Relaxed point defects in Cu2KPS4 (I-42m)

Each is one defect in a periodic cell, named by the atoms that it adds and removes. Nearby atoms may have rearranged, and its site needn't be the most stable one. Unless it was free, the lattice is the bulk crystal's, which may come from another functional.

One S vacancy (Cu12K6P6S23, charge -2), loosely relaxed in r2SCAN:
47
Lattice="0 -6.1406 8.3675 0 6.1406 8.3675 -9.2109 3.0703 4.1837" pbc="T T T"
Cu -2.657 0.511 2.702
S -4.751 1.196 2.991
S -1.068 -1.188 3.09
S -7.335 1.25 5.266
S -1.057 1.136 5.513
Cu -5.776 2.716 5.902
Cu -2.96 -0.084 6.173
Cu 0.001 3.118 6.172
Cu -0.084 -2.937 6.337
S -1.995 -1.953 7.106
S -4.135 1.736 7.061
S -2.107 4.373 7.172
K -6.877 5.614 7.957
K -0.03 0.108 8.22
P -3.209 3.073 8.335
P -8.954 3.22 8.299
K -0.215 -5.999 8.377
P -2.97 -3.368 8.358
K -6.061 -0.095 8.452
S -4.563 4.104 9.434
S -4.147 -2.102 9.621
S -2.03 1.948 9.582
S -8.034 1.815 9.682
Cu -0.043 -2.389 10.22
Cu -6.041 2.594 10.211
Cu -3.258 -0.106 10.441
Cu -0.192 3.05 10.577
S -0.871 -4.308 10.65
S -7.291 5.145 11.229
S -7.422 -1.112 11.303
S -1.254 -0.833 11.275
S -4.901 1.057 11.458
P -6.267 -0.059 12.533
P -6.106 6.209 12.476
K -2.861 -2.904 12.629
K -3.085 3.082 12.576
S -7.278 1.321 13.706
S -5.209 -1.348 13.797
S -1.052 1.28 13.825
S -4.992 5.027 13.765
Cu -6.127 3.193 14.626
Cu -3.727 -0.177 15.044
S -8.018 4.357 15.407
S -4.509 1.85 15.571
P -9.196 3.259 16.698
S -8.024 1.905 17.819
Cu -5.94 2.574 18.33

One K vacancy (Cu12K5P6S24, charge -1), relaxed in r2SCAN:
47
Lattice="0 -6.1406 8.3675 0 6.1406 8.3675 -9.2109 3.0703 4.1837" pbc="T T T"
S -4.954 1.21 2.933
S -1.185 -1.146 2.989
P -0.001 -0.011 4.206
S -7.427 1.307 5.229
S -1.135 1.152 5.486
Cu -3.082 -0.012 6.24
Cu -6.238 3.057 6.267
Cu -0.009 -3.122 6.352
Cu -0.055 3.163 6.368
S -1.896 -1.899 7.131
S -4.18 1.989 7.088
S -8.046 4.247 7.195
S -1.79 4.404 7.327
P -3.023 -3.129 8.348
K -6.062 0 8.364
P -3.019 3.127 8.369
S -1.783 -4.397 9.385
S -4.178 -1.994 9.637
S -8.047 1.854 9.61
S -1.906 1.892 9.596
S -4.23 4.208 9.64
Cu -0.036 -3.166 10.344
Cu -6.175 3.042 10.414
Cu -0.008 3.135 10.367
Cu -3.075 6.199 10.436
Cu -6.23 -3.083 10.454
Cu -3.083 0.011 10.496
S -1.13 -1.153 11.235
S -5.031 1.094 11.292
S -7.289 5.018 11.278
S -7.42 -1.307 11.48
K -2.985 -3.064 12.549
K -9.166 3.077 12.544
K -3.13 3.074 12.545
P -6.181 6.224 12.527
P -6.185 -0.08 12.56
S -1.184 1.152 13.724
S -4.969 -1.214 13.785
S -7.297 1.128 13.807
S -5.034 5.052 13.804
Cu -3.073 -0.044 14.618
Cu -6.174 3.1 14.691
S -4.231 1.925 15.442
S -8.046 4.295 15.482
K -6.096 -0.002 16.726
P -9.209 3.081 16.697
S -8.055 1.887 17.898

One Cu vacancy (Cu11K6P6S24, charge -1), loosely relaxed in r2SCAN:
47
Lattice="0 -6.1406 8.3675 0 6.1406 8.3675 -9.2109 3.0703 4.1837" pbc="T T T"
S -1.159 -1.168 2.936
S -7.313 1.116 5.412
S -1.095 1.101 5.418
Cu -3.023 -0.079 6.241
Cu -0.034 3.099 6.304
Cu -0.035 -3.054 6.386
Cu -6.079 3.008 6.355
S -4.155 1.908 7.041
S -7.931 4.104 7.144
S -1.888 4.302 7.13
S -1.923 -1.92 7.229
K -6.062 0.023 8.347
P -9.135 3.004 8.347
P -3.044 3.088 8.318
P -3.12 -3.143 8.413
S -1.89 1.928 9.548
S -4.277 4.2 9.548
S -2.023 -4.366 9.588
S -4.256 -1.947 9.645
S -8.068 1.799 9.642
Cu -3.223 6.1 10.336
Cu -6.194 -3.071 10.418
Cu -6.202 3.026 10.417
Cu -0.032 3.062 10.441
Cu -3.093 0.084 10.577
S -7.27 -1.116 11.347
S -1.237 -1.017 11.328
S -4.947 1.197 11.285
S -7.317 4.964 11.284
S -5.023 7.32 11.312
K -2.962 -3.125 12.465
P -6.158 6.128 12.529
K -9.158 -3.013 12.617
P -6.096 0.054 12.577
P -0.054 0.062 12.559
K -9.183 3.024 12.622
K -3.042 3.067 12.557
S -4.911 -1.188 13.727
S -7.203 1.2 13.811
S -4.969 4.971 13.762
S -1.146 1.206 13.88
Cu -3.12 0.035 14.578
Cu -6.164 3.146 14.605
S -4.291 1.957 15.458
S -8.054 4.305 15.543
K -6.188 0.021 16.678
S -8.084 1.919 17.948

One interstitial S atom (Cu12K6P6S25, charge -2), loosely relaxed in r2SCAN:
49
Lattice="0 -6.1406 8.3675 0 6.1406 8.3675 -9.2109 3.0703 4.1837" pbc="T T T"
S -1.194 -1.053 2.935
S -5.026 1.369 2.935
P -0.03 0.054 4.197
S -7.344 1.197 5.456
S -1.149 1.158 5.511
Cu -6.472 3.188 6.118
Cu -0.222 -2.888 6.21
Cu -3.098 0.102 6.261
S -2.107 -1.882 7.112
S -4.197 2.051 7.121
S -1.683 4.17 7.221
S -8.141 4.398 7.213
P -3.435 -3.1 8.287
K -5.954 0.035 8.417
K -0.042 -0.013 8.35
P -3.035 3.124 8.404
K -6.028 6.187 8.433
S -2.058 -4.321 9.46
S -8.053 1.906 9.543
S -1.854 1.972 9.62
S -4.206 4.236 9.685
S -3.772 -1.692 10.006
Cu -5.868 -2.733 10.337
Cu -0.366 -3.128 10.424
Cu -9.115 6.088 10.445
Cu -3.242 6.263 10.435
Cu -3.102 0.356 10.507
Cu -6.255 3.04 10.544
Cu -0.085 3.178 10.533
S -7.344 -1.083 11.057
S -1.12 -1.048 11.264
S -7.247 5.02 11.342
S -5.044 1.265 11.431
K -9.096 -2.928 12.546
P -6.246 -0.097 12.457
P -6.091 6.271 12.545
K -2.949 -3 12.626
K -3.063 3.125 12.586
S -5.156 -1.329 13.639
S -1.005 1.261 13.646
S -7.507 0.968 13.685
S -4.887 5.163 13.711
Cu -5.907 2.052 14.672
Cu -2.324 -0.102 14.792
S -3.819 1.408 15.133
S -8.084 4.399 15.38
S -5.55 3.276 16.436
P -9.079 3.123 16.632
S -8.114 1.861 17.95

One interstitial S atom (Cu12K6P6S25, charge -1, atomic moments summing to 0.8 μB), loosely relaxed in r2SCAN:
49
Lattice="0 -6.1406 8.3675 0 6.1406 8.3675 -9.2109 3.0703 4.1837" pbc="T T T"
S -1.17 -1.038 2.899
S -5.012 1.35 2.946
P -0.031 0.057 4.196
K -2.959 3.122 4.286
S -7.351 1.188 5.449
S -1.151 1.155 5.512
Cu -6.513 3.192 6.122
Cu -0.231 -2.883 6.206
Cu -3.101 0.115 6.249
S -2.084 -1.838 7.143
S -4.2 2.05 7.126
S -1.694 4.171 7.247
S -8.134 4.413 7.231
P -3.371 -3.083 8.274
K -0.012 0.018 8.349
K -5.972 0.044 8.385
P -3.039 3.102 8.417
S -2.072 -4.313 9.45
S -8.058 1.902 9.539
S -1.868 1.941 9.638
S -4.209 4.229 9.682
S -3.837 -1.706 10.012
Cu -5.907 -2.764 10.325
Cu -0.362 -3.153 10.442
Cu -3.223 6.242 10.429
Cu -6.253 3.043 10.537
Cu -0.076 3.145 10.531
Cu -9.117 6.096 10.465
Cu -3.111 0.306 10.567
S -7.349 -1.059 11.07
S -1.122 -1.078 11.279
S -7.241 5.027 11.325
S -5.039 1.281 11.461
K -9.107 -2.928 12.533
P -6.242 -0.083 12.468
K -3.027 3.175 12.534
P -6.096 6.259 12.55
S -5.169 -1.334 13.642
S -7.519 0.968 13.693
S -1.038 1.246 13.658
S -4.891 5.149 13.719
Cu -5.886 2.132 14.625
Cu -2.416 -0.134 14.763
S -3.794 1.512 15.046
S -8.064 4.367 15.409
S -5.472 3.233 16.479
P -9.095 3.119 16.646
K -5.988 0.046 16.757
S -8.096 1.867 17.94

One interstitial S atom (Cu12K6P6S25, charge -3, atomic moments summing to 0.7 μB), loosely relaxed in r2SCAN:
49
Lattice="0 -6.1406 8.3675 0 6.1406 8.3675 -9.2109 3.0703 4.1837" pbc="T T T"
S -5.042 1.386 2.904
S -1.164 -1.069 3.001
S -7.357 1.182 5.452
S -1.117 1.185 5.505
Cu -6.476 3.147 6.145
Cu -0.219 -2.892 6.243
Cu -3.048 0.089 6.263
S -2.102 -1.876 7.088
S -4.193 2.051 7.12
S -1.687 4.159 7.214
S -8.039 4.354 7.293
P -3.491 -3.117 8.297
K -5.972 0.041 8.392
K -0.053 -0.014 8.352
P -9.193 3.113 8.422
P -3.036 3.124 8.405
S -1.911 -4.346 9.561
S -8.027 1.913 9.606
S -1.865 1.969 9.627
S -4.182 4.259 9.7
S -3.817 -1.646 10.017
Cu -5.854 -2.699 10.295
Cu -0.255 -3.13 10.438
Cu -9.1 6.105 10.408
Cu -3.207 6.298 10.419
Cu -3.128 0.38 10.523
Cu -6.223 3.085 10.555
Cu -0.136 3.19 10.595
S -7.366 -1.087 11.025
S -1.103 -1.07 11.257
S -7.247 5.033 11.343
S -5.076 1.275 11.445
P -6.272 -0.121 12.444
K -9.091 -2.952 12.52
P -6.086 6.291 12.534
K -2.938 -3.021 12.573
K -3.075 3.114 12.613
S -5.188 -1.378 13.599
S -7.543 0.939 13.671
S -1.019 1.25 13.663
S -4.864 5.205 13.698
Cu -5.961 2.02 14.654
Cu -2.376 -0.143 14.762
S -3.871 1.362 15.041
S -8.141 4.429 15.358
S -5.636 3.313 16.374
P -9.107 3.134 16.62
K -5.994 0.091 16.83
S -8.131 1.869 17.938

One interstitial K atom (Cu12K7P6S24, charge +1), loosely relaxed in r2SCAN:
49
Lattice="0 -6.1406 8.3675 0 6.1406 8.3675 -9.2109 3.0703 4.1837" pbc="T T T"
S -1.194 -1.159 3.022
S -7.302 1.26 5.334
S -1.18 1.179 5.364
Cu -2.996 -0.049 6.216
Cu -6.083 3.096 6.313
S -1.794 -2.043 6.913
S -4.204 1.899 7.131
S -8.007 4.195 7.097
S -1.845 4.151 7.12
K -0.235 -0.074 8.296
P -2.82 -3.082 8.361
K -6.153 0.07 8.362
P -9.182 3.078 8.372
P -3.056 3.068 8.372
K -6.133 6.054 8.366
S -3.889 -1.692 9.431
S -7.998 1.966 9.644
S -1.858 1.977 9.625
S -4.187 4.253 9.617
S -1.78 -4.11 9.805
Cu -2.888 0.113 10.448
Cu -6.065 3.054 10.439
Cu -0.004 3.275 10.397
Cu -9.041 -0.02 10.485
Cu -3.003 6.208 10.5
Cu -9.179 5.949 10.55
Cu -6.755 -3.431 11.168
S -4.938 1.107 11.224
S -1.136 -1.19 11.313
S -5.011 7.297 11.276
S -7.269 -1.236 11.372
S -7.294 4.858 11.468
K -3.127 -3.023 12.521
P -6.058 0.001 12.544
P -0.068 -0.002 12.536
K -3.118 3.003 12.582
P -6.118 6.152 12.571
S -7.258 1.249 13.714
S -1.115 1.176 13.785
Cu -6.796 3.489 13.786
S -4.978 4.999 13.825
S -4.947 -1.114 13.864
Cu -2.874 -0.157 14.624
Cu -9.039 0.043 14.607
S -8.251 4.386 15.396
S -3.847 1.637 15.663
K -6.048 3.059 16.643
K -0.194 0.056 16.804
S -8.224 1.747 18.026

One interstitial Cu atom (Cu13K6P6S24, charge +1), relaxed in r2SCAN:
49
Lattice="0 -6.1406 8.3675 0 6.1406 8.3675 -9.2109 3.0703 4.1837" pbc="T T T"
S -1.195 -1.174 2.874
P -0.015 -0.07 4.138
K -3.02 3.002 4.14
S -1.241 1.015 5.376
S -7.316 1.134 5.397
Cu -3.151 -0.091 6.194
Cu -6.17 3.061 6.263
Cu -0.013 -3.026 6.376
Cu -0.156 2.641 6.552
S -4.211 1.916 7.041
S -1.933 -1.904 7.13
S -8.07 4.2 7.103
S -1.757 4.128 7.175
P -3.033 2.982 8.342
P -3.065 -3 8.442
K -6.05 0.022 8.362
K -6.083 5.921 8.378
S -1.869 1.792 9.544
S -1.903 -4.23 9.606
S -8.045 1.849 9.555
S -4.145 4.136 9.622
S -4.132 -1.798 9.743
Cu -0.004 -3.112 10.427
Cu -6.169 3.026 10.423
Cu -0.104 3.106 10.381
Cu -3.104 6.162 10.489
Cu -6.026 -2.868 10.63
Cu -3.035 0.086 10.564
S -7.324 4.937 11.26
S -5.007 7.314 11.255
S -1.099 -1.151 11.366
S -7.311 -1.086 11.413
S -4.969 1.227 11.358
K -9.179 2.953 12.53
P -6.175 6.153 12.488
K -9.199 -3.061 12.559
P -6.089 0.052 12.607
K -2.998 3.046 12.591
S -4.999 4.94 13.662
S -4.925 -1.198 13.795
S -1.188 1.102 13.88
S -7.248 1.164 13.905
Cu -2.877 -0.442 14.326
Cu -6.479 3.32 14.328
S -8.131 4.405 15.533
S -4.37 2.097 15.621
Cu -6.212 2.687 16.638
P -9.208 3.132 16.761
S -7.878 2.054 17.932

S in place of one K atom (Cu12K5P6S25, charge +1), loosely relaxed in r2SCAN:
48
Lattice="0 -6.1406 8.3675 0 6.1406 8.3675 -9.2109 3.0703 4.1837" pbc="T T T"
S -1.253 -1.181 3.23
S -7.317 1.33 5.329
S -1.123 1.213 5.53
Cu -3.062 -0.033 6.234
Cu -6.185 3.11 6.267
S -1.882 -1.917 7.11
S -4.137 2.017 7.062
S -8.096 4.204 7.164
S -1.813 4.363 7.159
P -3.047 -3.099 8.319
K -6.101 6.091 8.313
K -6.075 0.031 8.375
S -0.638 5.357 8.352
P -3.113 3.05 8.498
P -9.202 3.072 8.472
S -1.803 -4.352 9.438
S -4.207 -1.992 9.601
S -1.898 1.92 9.647
S -8.027 1.884 9.679
S -4.246 4.229 9.692
Cu -0.026 -3.144 10.348
Cu -9.131 6.207 10.344
Cu -0.004 3.292 10.401
Cu -6.215 -3.083 10.46
Cu -3.088 -0.046 10.524
Cu -6.2 3.077 10.462
Cu -9.183 -0.097 10.583
Cu -2.969 6.231 10.559
S -1.151 -1.154 11.203
S -5.026 1.067 11.275
S -4.964 7.315 11.253
S -7.3 5.017 11.36
S -7.407 -1.337 11.495
K -3.004 -3.102 12.451
P -6.176 -0.084 12.546
P -0.002 0.019 12.457
P -6.127 6.213 12.542
K -3.226 3.045 12.586
K -9.195 3.068 12.57
S -1.187 1.158 13.678
S -4.941 -1.222 13.776
S -7.301 1.109 13.796
S -5.018 5.077 13.876
Cu -3.101 0.068 14.408
Cu -6.184 3.056 14.721
S -4.253 1.92 15.449
S -8.059 4.316 15.447
S -8.018 1.897 17.815

S in place of one K atom (Cu12K5P6S25, charge -1), loosely relaxed in r2SCAN:
48
Lattice="0 -6.1406 8.3675 0 6.1406 8.3675 -9.2109 3.0703 4.1837" pbc="T T T"
Cu -2.9 0.55 2.33
S -4.914 1.283 2.914
S -1.424 -0.926 3.23
P -0.014 0.121 4.302
K -2.978 3.123 4.27
S -7.227 1.298 5.346
S -0.997 1.369 5.621
Cu -2.945 0.087 6.3
Cu -6.161 3.08 6.291
Cu -0.055 -3.235 6.354
S -1.843 -1.852 7.105
S -4.296 1.826 7.182
S -8.056 4.238 7.186
S -2.364 4.435 7.208
S -0.444 4.57 7.936
P -2.987 -3.057 8.314
K -5.956 6.067 8.305
K -6.2 -0.112 8.431
P -3.31 2.987 8.524
S -1.694 -4.349 9.27
S -4.131 -1.978 9.63
S -8.15 1.825 9.628
S -1.955 1.947 9.638
S -4.496 3.998 9.785
Cu -0.543 3.863 10.04
Cu -0.006 -3.144 10.32
Cu -6.234 2.676 10.378
Cu -6.236 -3.055 10.458
Cu -3.021 -0.025 10.483
Cu -8.771 6.182 10.629
S -1.122 -1.197 11.216
S -5.002 0.954 11.311
S -7.058 4.944 11.377
S -7.461 -1.357 11.465
K -3.14 2.996 12.542
P -6.227 -0.141 12.556
K -9.145 3.166 12.573
P -6.025 6.225 12.591
S -1.141 1.067 13.696
S -5.02 -1.245 13.805
S -7.3 1.109 13.765
S -4.858 5.088 13.838
Cu -3.183 0.179 14.558
Cu -6.147 3.196 14.762
S -4.259 2.022 15.433
S -8.071 4.267 15.364
P -9.131 3.036 16.61
S -7.866 1.869 17.696

S in place of one K atom (Cu12K5P6S25, charge -3), loosely relaxed in r2SCAN:
48
Lattice="0 -6.1406 8.3675 0 6.1406 8.3675 -9.2109 3.0703 4.1837" pbc="T T T"
S -0.001 0.007 0.022
S -1.138 -1.152 3.035
S -7.312 1.156 5.24
S -1.141 1.263 5.447
Cu -3.164 -0.021 6.292
Cu -6.2 2.985 6.329
Cu -0.139 -3.117 6.441
Cu -0.027 3.331 6.505
S -4.388 1.76 7.11
S -1.992 -1.8 7.159
S -7.942 4.196 7.277
S -1.43 4.68 7.741
P -3.108 3.02 8.246
K -6.387 0.03 8.328
P -9.2 3.09 8.447
P -3.116 -3.016 8.488
S -1.418 -4.69 9.022
S -4.421 -1.732 9.56
S -1.99 1.797 9.571
S -4.284 4.099 9.611
S -8.126 1.896 9.752
Cu -0.027 -3.327 10.262
Cu -0.123 3.116 10.297
Cu -2.932 6.215 10.288
Cu -6.201 -2.977 10.357
Cu -3.179 0.018 10.403
Cu -6.185 3.032 10.412
S -7.33 5.028 11.227
S -4.896 7.266 11.192
S -1.146 -1.259 11.277
S -7.305 -1.122 11.436
S -4.984 1.244 11.432
K -3.13 -3.071 12.54
K -9.183 3.071 12.549
P -6.112 6.125 12.463
P -6.124 0.023 12.618
K -3.007 3.073 12.554
S -1.141 1.147 13.704
S -4.995 4.907 13.676
S -4.92 -1.134 13.882
S -7.342 1.111 13.865
Cu -6.184 3.089 14.692
Cu -2.934 -0.056 14.832
S -8.121 4.241 15.353
S -4.271 2.028 15.475
K -6.019 -0.001 16.727
P -9.205 3.047 16.655
S -7.947 1.939 17.827

S in place of one K atom (Cu12K5P6S25, charge -2, atomic moments summing to 0.7 μB), loosely relaxed in r2SCAN:
48
Lattice="0 -6.1406 8.3675 0 6.1406 8.3675 -9.2109 3.0703 4.1837" pbc="T T T"
S -4.99 1.226 2.921
S -0.866 -1.429 3.031
S -1.072 0.981 5.337
Cu -3.044 0.047 6.03
Cu -6.154 2.852 6.153
Cu -0.709 -3.63 6.757
S -4.102 1.924 6.947
S -2.054 -1.787 6.999
S -1.943 4.503 7.241
S -7.607 3.894 7.564
P -3.07 -3.121 8.209
P -3.049 3.134 8.269
K -6.006 0.064 8.4
P -9.06 2.764 8.525
S -0.398 -4.929 8.604
S -1.896 1.963 9.504
S -4.47 4.07 9.455
S -4.159 -1.994 9.582
S -2.073 -4.811 9.869
S -8.039 1.644 9.89
Cu -3.643 5.997 10.084
Cu -6.048 -3.09 10.347
Cu -2.992 -0.052 10.467
Cu -6.148 2.798 10.498
S -1.049 -1.121 11.135
S -7.132 -1.28 11.231
S -7.163 4.839 11.202
S -4.8 1.076 11.359
Cu -9.035 8.36 11.944
P -6.218 6.133 12.401
K -2.804 -3.088 12.507
P -6.036 -0.135 12.483
P -0.082 0.073 12.48
K -9.194 3.035 12.497
K -3.237 3.347 12.454
S -7.535 7.423 13.371
S -1.47 1.185 13.463
S -4.933 -1.332 13.725
S -7.235 1.015 13.696
S -5.121 5.181 13.87
Cu -8.242 -0.957 14.27
Cu -9.059 6.05 14.522
Cu -3.259 -0.011 14.613
Cu -6.205 3.134 14.718
S -4.365 1.936 15.343
S -7.993 4.308 15.499
K -6.355 0.212 16.787
S -8.177 2.152 18.099

S in place of one P atom (Cu12K6P5S25, charge +1), relaxed in r2SCAN:
48
Lattice="0 -6.1406 8.3675 0 6.1406 8.3675 -9.2109 3.0703 4.1837" pbc="T T T"
S -1.156 -1.155 2.847
S -4.963 1.172 2.955
S -7.301 1.149 5.421
S -1.154 1.159 5.521
Cu -3.091 0.057 6.256
Cu -0.086 3.099 6.331
Cu -6.187 3.166 6.259
S -4.239 1.937 7.114
S -8.057 4.276 7.063
S -1.901 -1.885 7.153
S -1.914 4.261 7.15
P -3.073 -3.069 8.366
K -6.119 0.009 8.362
S -9.208 3.072 8.363
P -3.072 3.071 8.371
K -6.118 6.134 8.376
S -1.905 -4.251 9.586
S -4.239 -1.921 9.613
S -1.911 1.886 9.594
S -4.244 4.203 9.627
S -8.059 1.87 9.676
Cu -6.158 -3.119 10.374
Cu -0.078 3.044 10.412
Cu -9.186 -0.014 10.529
Cu -3.098 0.012 10.491
Cu -6.188 2.966 10.466
Cu -3.096 6.092 10.475
S -7.288 -1.134 11.274
S -1.167 -1.136 11.297
S -7.3 4.994 11.314
S -4.955 1.197 11.365
K -9.172 -3.063 12.514
K -3.023 -3.085 12.526
P -6.143 0.001 12.55
P -0.002 0.001 12.553
K -9.174 3.069 12.588
K -3.024 3.093 12.581
P -6.129 6.141 12.551
S -4.965 -1.197 13.744
S -7.288 1.137 13.827
S -1.17 1.14 13.804
S -4.965 4.974 13.787
Cu -9.187 0.016 14.58
Cu -3.101 -0.013 14.608
Cu -6.156 3.12 14.729
S -4.239 1.922 15.488
S -8.049 4.26 15.517
S -8.052 1.882 17.959

K in place of one S atom (Cu12K7P6S23, charge +1), loosely relaxed in r2SCAN:
48
Lattice="0 -6.1406 8.3675 0 6.1406 8.3675 -9.2109 3.0703 4.1837" pbc="T T T"
S -0.911 -0.964 3.022
S -4.894 1.201 3.072
S -7.211 1.247 5.471
S -1.221 1.104 5.623
Cu -5.497 2.733 5.968
K -8.159 4.396 6.132
Cu -0.144 3.057 6.229
Cu -3.041 -0.118 6.42
Cu -0.056 -3.169 6.482
S -2.124 4.211 7.019
S -1.833 -1.98 7.436
S -4.166 1.71 7.417
K -0.072 5.852 8.066
K -6.176 5.984 8.308
P -3.203 -3.24 8.407
P -3.071 3.109 8.462
K -6.189 -0.036 8.575
P -8.989 3.171 8.69
Cu -0.544 -2.306 9.43
S -1.982 -4.476 9.505
S -4.38 -2.168 9.632
S -1.753 2.141 9.697
S -4.277 4.207 9.716
S -8.093 1.798 9.954
Cu -6.26 -3.346 10.337
Cu -3.131 6.064 10.537
Cu -6.207 3.042 10.611
Cu -2.942 0.529 10.804
S -1.304 -0.994 11.171
S -7.304 -1.295 11.346
S -7.218 5.096 11.313
S -4.949 1.19 11.438
K -2.874 -3.08 12.461
P -6.166 -0.073 12.537
P -0.038 0.012 12.467
K -9.138 3.351 12.535
K -2.927 3.26 12.577
P -6.062 6.166 12.621
S -7.401 1.101 13.747
S -5.004 -1.266 13.811
S -1.181 1.126 13.764
S -4.968 4.972 13.901
Cu -3.129 0.024 14.552
Cu -6.18 3.087 14.688
Cu -9.096 6.285 14.826
S -4.28 1.867 15.37
S -8.02 4.26 15.504
S -8.141 1.758 17.816

K in place of one S atom (Cu12K7P6S23, charge +3), loosely relaxed in r2SCAN:
48
Lattice="0 -6.1406 8.3675 0 6.1406 8.3675 -9.2109 3.0703 4.1837" pbc="T T T"
S -0.951 -1.026 2.91
S -4.901 1.252 3.05
P -0.192 -0.27 4.659
S -7.261 1.207 5.417
S -1.276 1.076 5.651
Cu -5.514 2.722 5.786
Cu -0.009 3.133 6.382
Cu -3.135 -0.114 6.451
Cu -0.069 -3.236 6.577
K -8.05 4.423 6.563
S -1.997 4.156 7.002
S -4.186 1.746 7.291
S -1.763 -1.889 7.469
K -0.076 5.951 8.115
P -3.136 -3.149 8.4
P -3.023 3.062 8.398
K -6.182 -0.009 8.515
S -1.926 -4.382 9.533
Cu -0.483 -2.397 9.545
S -4.281 -2.023 9.648
S -4.223 4.234 9.598
S -1.883 1.962 9.681
S -8.133 1.753 9.949
Cu -6.212 -3.203 10.365
Cu -3.166 6.124 10.446
Cu -3.159 0.137 10.619
Cu -0.05 3.062 10.55
Cu -6.053 3.105 10.655
S -1.255 -0.98 11.204
S -7.204 5.084 11.221
S -7.328 -1.252 11.374
S -5.009 1.186 11.393
K -2.848 -3.049 12.452
P -0.031 0.045 12.504
K -2.977 3.169 12.484
P -6.192 -0.032 12.571
K -9.049 3.347 12.624
P -6.08 6.178 12.568
S -4.993 -1.241 13.791
S -7.392 1.105 13.823
S -1.214 1.144 13.783
S -4.989 4.936 13.806
Cu -3.115 -0.026 14.495
Cu -6.206 3.101 14.697
S -4.198 1.983 15.344
S -8.02 4.301 15.545
K -6.012 0.072 16.716
S -8.089 1.836 17.843

Cu in place of one S atom (Cu13K6P6S23, charge +1), relaxed in r2SCAN:
48
Lattice="0 -6.1406 8.3675 0 6.1406 8.3675 -9.2109 3.0703 4.1837" pbc="T T T"
S -1.037 -1.013 2.811
S -4.981 1.214 2.946
S -1.074 1.294 5.225
S -7.35 1.061 5.448
Cu -2.808 0.063 6.198
Cu -6 2.696 6.166
Cu -7.798 4.548 6.712
S -1.861 -1.879 7.118
S -1.972 4.257 7.141
S -4.133 1.766 7.173
P -8.994 3.286 8.163
P -3.116 -3.048 8.293
K -6.154 0.03 8.444
P -3.065 3.03 8.399
K -6.039 6.119 8.499
S -2.038 -4.396 9.428
S -8.027 2.004 9.536
S -4.234 -1.913 9.591
S -1.895 1.825 9.597
S -4.25 4.108 9.692
Cu -6.169 -3.138 10.336
Cu -0.567 -2.983 10.288
Cu -9.209 0.106 10.369
Cu -6.176 3 10.446
Cu -9.178 6.114 10.411
Cu -0.114 3.066 10.453
Cu -3.117 6.104 10.542
Cu -3.27 0.142 10.649
S -7.338 -1.199 11.175
S -1.312 -1.062 11.321
S -7.267 4.975 11.357
S -5.114 1.134 11.72
K -2.979 3.142 12.472
K -9.147 9.14 12.459
K -3.146 -2.974 12.622
K -9.035 2.962 12.643
P -6.098 6.15 12.554
P -6.356 -0.239 12.671
S -1.095 1.232 13.727
S -4.81 5.089 13.754
S -5.304 -1.442 14.005
S -7.663 0.592 14.091
Cu -2.75 0.2 14.915
Cu -5.948 3.528 14.926
S -4.303 1.962 15.412
S -8.014 4.213 15.444
P -9.199 3.055 16.696
S -8.076 1.843 17.919

Cu in place of one S atom (Cu13K6P6S23, charge -1), loosely relaxed in r2SCAN:
48
Lattice="0 -6.1406 8.3675 0 6.1406 8.3675 -9.2109 3.0703 4.1837" pbc="T T T"
S -4.949 1.157 2.93
S -1.039 -1.068 3.024
K -2.978 3.034 4.156
S -7.286 1.216 5.42
S -1.208 1.128 5.578
Cu -6.064 3.068 6.038
Cu -0.105 -3.119 6.345
Cu -3.116 0.011 6.299
Cu -0.065 3.056 6.326
Cu -8.191 4.103 6.799
S -1.963 4.267 7.139
S -1.971 -1.923 7.168
S -4.267 1.938 7.189
K -6.321 5.946 8.227
P -3.13 -3.122 8.389
K -6.16 0.025 8.41
K -0.03 0.017 8.378
P -3.093 3.103 8.408
P -9.046 3.144 8.574
S -1.831 -4.224 9.605
S -4.262 -1.936 9.637
S -1.908 1.944 9.633
S -4.243 4.271 9.645
S -8.08 1.786 9.841
Cu -6.152 -3.136 10.417
Cu -3.059 0.003 10.544
Cu -6.181 2.991 10.503
Cu -0.039 3.142 10.544
Cu -2.969 6.183 10.559
S -7.243 -1.167 11.284
S -1.14 -1.161 11.251
S -7.307 4.997 11.316
S -4.892 1.168 11.372
P -6.108 -0.011 12.535
P -0.008 -0.003 12.515
K -3.01 3.16 12.547
P -6.128 6.158 12.547
S -7.264 1.206 13.736
S -4.93 -1.189 13.76
S -1.179 1.142 13.778
S -4.975 5.002 13.81
Cu -9.134 -0.026 14.328
Cu -3.121 0.048 14.6
Cu -6.158 3.125 14.605
S -4.327 1.886 15.489
S -8.059 4.274 15.491
S -8.053 1.875 17.928
K -9.204 3.064 20.786

Cu in place of one P atom (Cu13K6P5S24, charge -4), relaxed in r2SCAN:
48
Lattice="0 -6.1406 8.3675 0 6.1406 8.3675 -9.2109 3.0703 4.1837" pbc="T T T"
S -4.918 1.157 2.958
K -2.99 3.042 4.226
K -9.182 3.087 4.342
S -7.299 1.104 5.455
S -1.225 1.233 5.628
Cu -3.073 0.085 6.13
Cu -0.013 -3.077 6.236
Cu -0.145 3.089 6.301
Cu -6.243 3.167 6.44
S -8.013 4.379 6.941
S -1.938 -1.923 7.111
S -4.392 2.017 7.076
S -2.012 4.362 7.29
K -6.174 6.106 8.348
P -3.062 -3.07 8.363
K -6.182 0.027 8.388
Cu -9.181 3.081 8.363
P -3.208 3.073 8.369
S -2.016 1.782 9.452
S -1.936 -4.2 9.63
S -4.262 -1.929 9.584
S -4.401 4.114 9.664
S -8.032 1.763 9.792
Cu -6.203 2.883 10.281
Cu -3.037 -0.112 10.435
Cu -0.166 3.057 10.429
Cu -6.115 -3.156 10.562
Cu -3.07 6.085 10.609
S -1.23 4.922 11.104
S -1.117 -1.175 11.279
S -4.797 1.085 11.308
S -7.294 5.056 11.28
S -7.147 -1.257 11.422
K -9.178 3.066 12.387
K -2.991 3.121 12.52
P -5.98 0.001 12.56
P -6.15 6.145 12.554
S -7.162 1.263 13.684
S -4.806 -1.086 13.812
S -1.124 1.178 13.825
S -4.922 4.997 13.792
Cu -6.115 3.158 14.539
Cu -9.204 0.007 14.687
Cu -3.04 0.11 14.668
S -4.268 1.928 15.517
S -8.078 4.258 15.457
P -9.19 3.074 16.735
S -8.07 1.89 18.007
